Relaxed point defects in Ag2MgSiTe4 (I-42m)

Each is one defect in a periodic cell, named by the atoms that it adds and removes. Nearby atoms may have rearranged, and its site needn't be the most stable one. Unless it was free, the lattice is the bulk crystal's, which may come from another functional.

One interstitial Te atom (Ag12Mg6Si6Te25, charge -3, atomic moments summing to 0.5 μB), loosely relaxed in r2SCAN+rVV10:
49
Lattice="3.1348 -9.4044 -6.2677 3.1348 9.4044 -6.2677 9.4044 -3.1348 6.2677" pbc="T T T"
Ag 6.361 -3.229 -9.447
Ag 9.413 -0.015 -9.157
Ag 6.382 3.167 -9.229
Te 4.938 -1.399 -7.869
Te 11.319 -1.497 -7.849
Te 4.764 4.874 -7.791
Te 7.785 -4.749 -7.573
Te 7.818 1.527 -7.533
Mg 9.632 -3.021 -6.182
Si 6.314 -0.025 -6.197
Si 6.172 -6.038 -6.011
Mg 9.448 3.052 -5.651
Te 11.161 -4.814 -4.805
Te 14.244 -1.423 -4.765
Te 4.678 1.402 -4.812
Te 7.414 4.929 -4.801
Te 7.815 -1.463 -4.711
Te 11.243 1.048 -4.741
Te 4.818 7.872 -4.691
Te 4.729 -4.542 -4.624
Te 7.48 -7.522 -4.546
Ag 12.608 -3.067 -3.244
Ag 12.356 3.076 -3.204
Ag 9.46 -6.163 -3.117
Ag 3.286 -0.263 -3.091
Ag 6.005 3.084 -3.082
Ag 9.369 5.85 -3.08
Te 8.666 2.365 -2.965
Ag 6.501 -3.141 -2.901
Ag 8.513 -0.352 -2.212
Te 11.035 -8.058 -1.718
Te 10.772 -1.833 -1.51
Te 1.948 1.798 -1.455
Te 4.767 -1.643 -1.259
Te 11.083 4.635 -1.32
Te 7.951 -4.813 -1.221
Mg 5.08 1.237 -1.044
Si 9.185 2.862 -0.279
Mg 12.608 -6.281 -0.226
Si 9.661 -9.433 -0.07
Mg 12.454 -0.021 -0.096
Mg 0.169 0.104 -0.066
Si 2.997 -2.972 -0.035
Te 7.505 0.833 0.099
Si 9.514 -3.333 0.169
Te 10.954 1.665 1.421
Te 11.025 -4.858 1.515
Te 8.157 -2.146 1.795
Ag 9.657 -0.175 2.953

One interstitial Mg atom (Ag12Mg7Si6Te24, charge +1, atomic moments summing to 0.5 μB), relaxed in r2SCAN+rVV10:
49
Lattice="3.1348 -9.4044 -6.2677 3.1348 9.4044 -6.2677 9.4044 -3.1348 6.2677" pbc="T T T"
Ag 9.303 -0.011 -9.439
Ag 6.438 -3.096 -9.202
Te 4.801 -1.458 -7.762
Te 11.031 -1.356 -7.772
Te 7.677 1.434 -7.769
Te 4.844 4.814 -7.821
Te 7.843 -4.877 -7.724
Mg 3.183 -9.336 -6.275
Si 6.276 -6.237 -6.28
Si 6.278 -0.03 -6.262
Mg 9.395 3.077 -6.271
Si 6.249 6.246 -6.275
Mg 9.415 -3.074 -6.248
Mg 3.355 3.105 -6.228
Te 4.854 -4.783 -4.792
Te 7.726 -1.445 -4.758
Te 14.042 -1.355 -4.797
Te 7.763 4.845 -4.791
Te 4.786 7.677 -4.791
Te 7.64 -7.698 -4.726
Te 11.045 -4.7 -4.706
Te 4.793 1.311 -4.727
Te 11.072 1.416 -4.741
Ag 12.731 -3.136 -3.256
Ag 6.177 3.183 -3.347
Ag 9.428 -6.304 -3.191
Ag 3.208 -6.231 -3.151
Ag 6.319 -3.149 -3.141
Ag 3.056 -0.058 -3.076
Ag 9.371 -0.006 -3.058
Ag 12.481 3.094 -3.105
Ag 9.255 6.262 -2.986
Te 10.854 -7.972 -1.547
Te 7.95 -4.652 -1.54
Te 4.548 -1.763 -1.547
Te 10.902 -1.772 -1.487
Te 1.704 1.734 -1.527
Te 7.801 1.705 -1.511
Te 10.925 4.7 -1.531
Si 9.4 -9.376 -0.014
Mg 12.519 -6.299 -0.018
Si 9.384 -3.27 -0.007
Mg 6.029 0.012 -0.043
Mg 9.417 0.064 0.004
Si 9.42 3.312 0.022
Te 10.823 -4.638 1.525
Te 7.884 -1.752 1.473
Te 11.052 1.691 1.528
Ag 9.428 0.009 3.05

One interstitial Si atom (Ag12Mg6Si7Te24, charge +2), loosely relaxed in r2SCAN+rVV10:
49
Lattice="3.1348 -9.4044 -6.2677 3.1348 9.4044 -6.2677 9.4044 -3.1348 6.2677" pbc="T T T"
Ag 9.338 -0.015 -9.468
Ag 6.216 3.138 -9.365
Ag 6.254 -3.176 -9.344
Te 11.068 -1.429 -7.856
Te 7.705 -4.884 -7.804
Te 4.862 -1.391 -7.812
Te 7.724 1.454 -7.804
Te 4.759 4.778 -7.717
Mg 9.28 -3.061 -6.351
Si 6.222 -6.225 -6.264
Si 12.482 -0.073 -6.279
Si 6.283 0.05 -6.283
Si 6.254 6.217 -6.266
Mg 3.251 -3.024 -6.239
Mg 3.166 9.367 -6.245
Te 11.141 -4.659 -4.876
Te 4.772 -4.831 -4.759
Te 7.674 -1.417 -4.761
Te 14.009 -1.432 -4.816
Te 4.855 1.464 -4.75
Te 11.138 1.459 -4.812
Te 7.755 4.811 -4.791
Te 4.79 7.618 -4.751
Te 7.651 -7.656 -4.75
Ag 9.622 -6.287 -3.243
Ag 6.324 -3.205 -3.16
Ag 3.248 -0.088 -3.192
Ag 9.418 0.033 -3.229
Ag 12.602 -3.068 -3.123
Ag 6.339 3.138 -3.149
Te 8.071 -4.65 -1.618
Te 10.849 -1.647 -1.559
Te 10.941 4.627 -1.634
Te 4.584 -1.8 -1.532
Te 1.815 1.549 -1.474
Te 8.021 1.714 -1.536
Te 10.908 -7.948 -1.435
Si 9.425 3.313 -0.155
Mg 6.297 -6.26 -0.072
Si 9.493 -3.187 -0.107
Mg 6.132 0.01 -0.053
Mg 12.504 -0.058 0.053
Te 7.974 -1.756 1.399
Te 10.874 -4.572 1.48
Te 10.669 1.78 1.533
Si 7.962 1.253 1.874
Ag 9.505 -6.322 3.088
Ag 6.252 -3.104 3.101
Ag 9.333 -0.32 3.408

One interstitial Si atom (Ag12Mg6Si7Te24, charge +1, atomic moments summing to 0.4 μB), relaxed in r2SCAN+rVV10:
49
Lattice="3.1348 -9.4044 -6.2677 3.1348 9.4044 -6.2677 9.4044 -3.1348 6.2677" pbc="T T T"
Ag 6.395 -3.089 -9.399
Te 7.734 -4.866 -7.814
Te 11.091 -1.456 -7.835
Te 4.903 -1.4 -7.842
Te 7.748 1.468 -7.787
Te 4.813 4.793 -7.773
Si 6.18 -6.202 -6.33
Mg 3.228 -3.051 -6.342
Mg 9.366 -3.121 -6.331
Si 6.317 0.017 -6.285
Si 12.475 -0.045 -6.274
Mg 3.199 3.044 -6.28
Si 6.262 6.228 -6.276
Mg 9.412 3.136 -6.25
Te 7.644 -7.652 -4.851
Te 4.76 -4.787 -4.808
Te 11.156 -4.696 -4.776
Te 7.735 -1.449 -4.786
Te 14.031 -1.408 -4.835
Te 11.122 1.445 -4.752
Te 4.873 7.751 -4.815
Te 4.882 1.415 -4.744
Te 7.728 4.834 -4.743
Ag 6.294 -9.368 -3.153
Ag 9.421 -6.21 -3.224
Ag 6.289 -3.164 -3.192
Ag 3.145 -0.034 -3.182
Ag 9.401 0.003 -3.152
Ag 3.143 -6.26 -3.131
Ag 12.634 -3.032 -3.132
Ag 6.351 3.085 -3.117
Ag 12.543 3.144 -3.09
Te 7.964 -4.613 -1.552
Te 4.554 -1.773 -1.557
Te 1.682 1.67 -1.572
Te 10.831 -7.946 -1.517
Te 10.862 -1.703 -1.524
Te 10.793 4.518 -1.49
Te 7.954 1.6 -1.434
Si 9.495 -3.238 -0.052
Mg 6.133 -0.156 0.049
Si 9.378 3.065 0.075
Te 8.032 -1.773 1.439
Te 10.895 -4.67 1.48
Te 11.002 1.702 1.506
Si 7.661 1.359 1.809
Ag 6.321 -3.127 3.125
Ag 9.455 0.012 3.09
Mg 9.389 -3.179 6.199
